Relaxed structures: Pnma BaSi2O5(100) on Pmn21 Cu2HgSiSe4(010)

3 cells of BaSi2O5(100) on 2 of Cu2HgSiSe4(010), with [010] along [100]; the film is strained by +4.5% and −4.3% in the plane and +0.5% along its normal. The learned potential PET-MAD placed the film on the substrate, for up to three pairs of terminations. DFT then relaxed up to 6 Å on each side of the interface, with the rest of the substrate held and the rest of the film rigid, and the same atoms of each slab alone.

The interface (18 Ba, 32 Cu, 16 Hg, 90 O, 64 Se and 52 Si atoms), relaxed in r2SCAN+rVV10:
272
Lattice="0 8.0027 0 -13.1483 0 0 0 0 60.48" pbc="T T F"
Se -12.242 2.204 7.05
Se -5.668 2.204 7.05
Se -12.242 5.802 7.053
Se -5.668 5.802 7.053
Se -8.764 3.998 7.78
Se -2.19 3.998 7.78
Cu -10.088 2.074 7.924
Cu -3.514 2.074 7.924
Cu -10.086 5.92 7.92
Cu -3.512 5.92 7.92
Si -13.06 4.004 8.189
Si -6.486 4.004 8.189
Hg -13.021 0.005 8.345
Hg -6.447 0.005 8.345
Se -9.159 7.999 8.485
Se -2.585 7.999 8.485
Hg -9.858 3.996 10.315
Hg -3.284 3.996 10.315
Se -12.533 4.004 10.439
Se -5.959 4.004 10.439
Si -9.816 -0.001 10.671
Si -3.242 -0.001 10.671
Se -12.101 0 10.869
Se -5.526 0 10.869
Cu -13.142 2.009 11.616
Cu -6.567 2.009 11.616
Cu -13.142 5.994 11.616
Cu -6.567 5.994 11.616
Se -8.953 1.814 11.747
Se -2.379 1.814 11.747
Se -8.953 6.189 11.747
Se -2.379 6.189 11.747
Se -12.24 2.187 13.861
Se -5.666 2.187 13.861
Se -12.24 5.815 13.861
Se -5.666 5.815 13.861
Cu -9.854 1.993 13.992
Cu -3.28 1.993 13.992
Cu -9.854 6.01 13.992
Cu -3.28 6.01 13.992
Se -8.814 4.001 14.763
Se -2.239 4.001 14.763
Si -13.095 4.001 14.979
Si -6.521 4.001 14.979
Se -9.24 0 15.174
Hg -6.584 0 15.163
Se -2.666 0 15.174
Hg -0.01 0 15.163
Se -12.527 4.001 17.207
Hg -9.871 4.001 17.218
Se -5.953 4.001 17.207
Hg -3.297 4.001 17.218
Si -9.808 0 17.402
Si -3.234 0 17.402
Se -12.101 0 17.618
Se -5.527 0 17.618
Cu -13.142 2.009 18.388
Cu -6.567 2.009 18.388
Cu -13.142 5.994 18.388
Cu -6.567 5.994 18.388
Se -8.953 1.814 18.52
Se -2.379 1.814 18.52
Se -8.953 6.189 18.52
Se -2.379 6.189 18.52
Se -12.24 2.187 20.633
Se -5.666 2.187 20.633
Se -12.24 5.815 20.633
Se -5.666 5.815 20.633
Cu -9.854 1.993 20.764
Cu -3.28 1.993 20.764
Cu -9.854 6.01 20.764
Cu -3.28 6.01 20.764
Se -8.814 4.001 21.535
Se -2.239 4.001 21.535
Si -13.095 4.001 21.751
Si -6.521 4.001 21.751
Se -9.24 0 21.946
Hg -6.584 0 21.935
Se -2.666 0 21.946
Hg -0.01 0 21.935
Se -12.527 4.001 23.979
Hg -9.871 4.001 23.99
Se -5.953 4.001 23.979
Hg -3.297 4.001 23.99
Si -9.808 0 24.174
Si -3.234 0 24.174
Se -12.101 0 24.39
Se -5.527 0 24.39
Cu -13.142 2.009 25.16
Cu -6.567 2.009 25.16
Cu -13.142 5.994 25.16
Cu -6.567 5.994 25.16
Se -8.953 1.814 25.292
Se -2.379 1.814 25.292
Se -8.953 6.189 25.292
Se -2.379 6.189 25.292
Se -12.24 2.187 27.405
Se -5.666 2.187 27.405
Se -12.24 5.815 27.405
Se -5.666 5.815 27.405
Cu -9.854 1.918 27.537
Cu -3.278 1.931 27.546
Cu -9.864 5.946 27.523
Cu -3.282 5.971 27.534
Se -8.799 3.945 28.247
Se -2.245 3.958 28.292
Si -13.105 4.006 28.501
Si -6.512 4.007 28.513
Se -9.231 7.921 28.664
Se -2.653 7.944 28.716
Hg -13.119 0.002 28.811
Hg -6.541 0.003 28.819
Se -12.446 4.042 30.699
Se -5.836 4.04 30.701
Hg -9.762 4.395 30.686
Hg -3.101 4.252 30.812
Si -9.763 0.034 30.9
Si -3.155 7.998 30.968
Cu -6.698 1.892 31.111
Cu -0.183 1.909 31.134
Cu -6.812 6.063 31.389
Cu -0.262 6.074 31.387
Se -12.053 7.99 31.355
Se -5.451 7.974 31.388
Se -8.945 1.976 31.705
Se -2.372 1.884 31.969
Se -8.964 6.342 32.22
Se -2.396 6.283 32.286
Ba -0.177 1.547 34.817
Ba -4.576 1.561 34.803
Ba -8.933 1.538 34.928
O -11.344 3.214 35.144
O -6.929 3.238 35.124
O -2.575 3.248 35.118
O -6.928 7.871 35.132
O -2.574 7.897 35.141
O -11.334 7.895 35.152
O -10.341 5.552 36.146
O -1.555 5.565 36.144
O -5.913 5.555 36.175
Si -10.8 4.006 36.4
Si -6.385 4.006 36.398
Si -2.021 4.014 36.386
Si -10.796 7.098 36.407
Si -6.379 7.106 36.403
Si -2.019 7.112 36.399
O -5.099 0.01 36.918
O -0.73 0.002 36.915
O -9.507 3.131 36.939
O -5.107 3.099 36.919
O -0.738 3.112 36.908
O -9.5 7.965 36.947
O -11.7 4.048 37.777
O -7.295 4.035 37.769
O -2.919 4.052 37.765
O -11.696 7.063 37.783
O -7.284 7.077 37.778
O -2.913 7.071 37.778
Si -12.964 3.132 38.26
Si -8.565 3.139 38.273
Si -4.175 3.133 38.264
Si -12.957 7.984 38.266
Si -8.558 7.969 38.279
Si -4.174 7.988 38.268
O -12.496 1.558 38.485
O -8.121 1.554 38.485
O -3.709 1.56 38.496
O -9.138 3.765 39.604
O -4.764 3.76 39.589
O -0.402 3.753 39.588
O -9.13 7.344 39.611
O -4.767 7.363 39.592
O -0.397 7.364 39.594
Ba -11.174 5.557 40.131
Ba -6.791 5.557 40.131
Ba -2.408 5.557 40.131
Ba -9.24 1.556 41.347
Ba -4.858 1.556 41.347
Ba -0.475 1.556 41.347
O -11.271 3.322 41.889
O -6.888 3.322 41.889
O -2.506 3.322 41.889
O -11.269 7.788 41.886
O -6.886 7.788 41.886
O -2.503 7.788 41.886
O -12.261 5.557 42.943
O -7.878 5.557 42.943
O -3.495 5.557 42.943
Si -11.829 3.983 43.212
Si -7.447 3.983 43.212
Si -3.064 3.983 43.212
Si -11.828 7.13 43.21
Si -7.445 7.13 43.21
Si -3.062 7.13 43.21
O -13.109 0.023 43.699
O -8.726 0.023 43.699
O -4.343 0.023 43.699
O -13.112 3.09 43.699
O -8.729 3.09 43.699
O -4.347 3.09 43.699
O -10.919 4.022 44.571
O -6.536 4.022 44.571
O -2.154 4.022 44.571
O -10.918 7.09 44.569
O -6.535 7.09 44.569
O -2.152 7.09 44.569
Si -9.637 3.129 45.059
Si -5.254 3.129 45.059
Si -0.871 3.129 45.059
Si -9.635 7.984 45.058
Si -5.253 7.984 45.058
Si -0.87 7.984 45.058
O -10.065 1.555 45.329
O -5.683 1.555 45.329
O -1.3 1.555 45.329
O -9.079 3.79 46.382
O -4.696 3.79 46.382
O -0.313 3.79 46.382
O -9.081 7.322 46.382
O -4.698 7.322 46.382
O -0.315 7.322 46.382
Ba -11.43 5.557 46.924
Ba -7.047 5.557 46.924
Ba -2.664 5.557 46.924
Ba -8.981 1.555 48.138
Ba -4.598 1.555 48.138
Ba -0.216 1.555 48.138
O -11.335 3.325 48.682
O -6.952 3.325 48.682
O -2.57 3.325 48.682
O -11.335 7.789 48.683
O -6.952 7.789 48.683
O -2.569 7.789 48.683
O -10.336 5.556 49.752
O -5.953 5.556 49.752
O -1.57 5.556 49.752
Si -10.756 3.97 49.999
Si -6.373 3.97 49.999
Si -1.99 3.97 49.999
Si -10.754 7.143 49.999
Si -6.371 7.143 49.999
Si -1.988 7.143 49.999
O -9.471 0.024 50.49
O -5.088 0.024 50.49
O -0.706 0.024 50.49
O -9.474 3.084 50.491
O -5.092 3.084 50.491
O -0.709 3.084 50.491
O -11.666 3.984 51.358
O -7.284 3.984 51.358
O -2.901 3.984 51.358
O -11.663 7.131 51.359
O -7.28 7.131 51.359
O -2.897 7.131 51.359
Si -12.971 3.112 51.877
Si -8.588 3.112 51.877
Si -4.206 3.112 51.877
Si -12.969 8.001 51.878
Si -8.586 8.001 51.878
Si -4.204 8.001 51.878
O -12.539 1.556 52.122
O -8.156 1.556 52.122
O -3.774 1.556 52.122
O -9.127 3.912 53.13
O -4.745 3.912 53.13
O -0.362 3.912 53.13
O -9.126 7.205 53.131
O -4.743 7.205 53.131
O -0.361 7.205 53.131
Ba -11.142 5.559 53.442
Ba -6.759 5.559 53.442
Ba -2.376 5.559 53.442

The strained slab of Pnma BaSi2O5(100) alone (18 Ba, 90 O and 36 Si atoms), relaxed in r2SCAN+rVV10:
144
Lattice="0 8.0027 0 -13.1483 0 0 0 0 32" pbc="T T F"
Ba -8.965 1.56 6.703
Ba -4.582 1.56 6.703
Ba -0.199 1.56 6.703
O -11.333 3.207 7.008
O -6.95 3.207 7.007
O -2.568 3.207 7.007
O -11.334 7.916 7.007
O -6.951 7.916 7.007
O -2.568 7.916 7.008
O -10.346 5.561 8.005
O -5.963 5.561 8.005
O -1.58 5.561 8.005
Si -10.789 4.008 8.259
Si -6.407 4.008 8.259
Si -2.024 4.008 8.259
Si -10.79 7.114 8.259
Si -6.407 7.114 8.259
Si -2.024 7.114 8.259
O -9.49 3.127 8.777
O -5.107 3.127 8.777
O -0.725 3.127 8.777
O -9.49 7.996 8.777
O -5.108 7.996 8.777
O -0.725 7.996 8.777
O -11.68 4.042 9.641
O -7.297 4.042 9.641
O -2.914 4.042 9.641
O -11.68 7.08 9.641
O -7.297 7.08 9.641
O -2.914 7.08 9.641
Si -12.951 3.139 10.129
Si -8.568 3.139 10.129
Si -4.186 3.139 10.129
Si -12.951 7.983 10.129
Si -8.569 7.983 10.129
Si -4.186 7.983 10.129
O -12.502 1.56 10.352
O -8.119 1.56 10.352
O -3.736 1.56 10.352
O -9.154 3.765 11.455
O -4.772 3.765 11.455
O -0.389 3.765 11.455
O -9.155 7.357 11.455
O -4.772 7.357 11.455
O -0.389 7.357 11.455
Ba -11.177 5.561 11.994
Ba -6.794 5.561 11.994
Ba -2.411 5.561 11.994
Ba -9.244 1.56 13.21
Ba -4.861 1.56 13.21
Ba -0.478 1.56 13.21
O -11.272 7.792 13.749
O -6.89 7.792 13.749
O -2.507 7.792 13.749
O -11.275 3.326 13.752
O -6.892 3.326 13.752
O -2.509 3.326 13.752
O -12.264 5.561 14.806
O -7.881 5.561 14.806
O -3.498 5.561 14.806
Si -11.833 3.987 15.075
Si -7.45 3.987 15.075
Si -3.067 3.987 15.075
Si -11.831 7.134 15.073
Si -7.449 7.134 15.073
Si -3.066 7.134 15.073
O -13.112 0.027 15.562
O -8.729 0.027 15.562
O -4.347 0.027 15.562
O -13.116 3.094 15.562
O -8.733 3.094 15.562
O -4.35 3.094 15.562
O -10.922 4.026 16.434
O -6.54 4.026 16.434
O -2.157 4.026 16.434
O -10.921 7.095 16.432
O -6.538 7.095 16.432
O -2.156 7.095 16.432
Si -9.64 3.133 16.922
Si -5.257 3.133 16.922
Si -0.875 3.133 16.922
Si -9.639 7.988 16.921
Si -5.256 7.988 16.921
Si -0.873 7.988 16.921
O -10.069 1.558 17.192
O -5.686 1.558 17.192
O -1.303 1.558 17.192
O -9.082 3.794 18.245
O -4.699 3.794 18.245
O -0.317 3.794 18.245
O -9.084 7.326 18.245
O -4.701 7.326 18.245
O -0.319 7.326 18.245
Ba -11.433 5.561 18.787
Ba -7.05 5.561 18.787
Ba -2.667 5.561 18.787
Ba -8.985 1.559 20.001
Ba -4.602 1.559 20.001
Ba -0.219 1.559 20.001
O -11.339 3.329 20.545
O -6.956 3.329 20.545
O -2.573 3.329 20.545
O -11.338 7.793 20.546
O -6.955 7.793 20.546
O -2.572 7.793 20.546
O -10.339 5.559 21.615
O -5.956 5.559 21.615
O -1.573 5.559 21.615
Si -10.759 3.974 21.862
Si -6.376 3.974 21.862
Si -1.994 3.974 21.862
Si -10.757 7.146 21.862
Si -6.374 7.146 21.862
Si -1.992 7.146 21.862
O -9.475 0.028 22.353
O -5.092 0.028 22.353
O -0.709 0.028 22.353
O -9.478 3.088 22.354
O -5.095 3.088 22.354
O -0.712 3.088 22.354
O -11.67 3.988 23.221
O -7.287 3.988 23.221
O -2.904 3.988 23.221
O -11.666 7.135 23.222
O -7.283 7.135 23.222
O -2.901 7.135 23.222
Si -12.973 0.003 23.741
Si -8.59 0.003 23.741
Si -4.207 0.003 23.741
Si -12.975 3.116 23.74
Si -8.592 3.116 23.74
Si -4.209 3.116 23.74
O -12.543 1.56 23.985
O -8.16 1.56 23.985
O -3.777 1.56 23.985
O -9.131 3.916 24.993
O -4.748 3.916 24.993
O -0.365 3.916 24.993
O -9.129 7.209 24.994
O -4.747 7.209 24.994
O -0.364 7.209 24.994
Ba -11.145 5.563 25.305
Ba -6.763 5.563 25.305
Ba -2.38 5.563 25.305
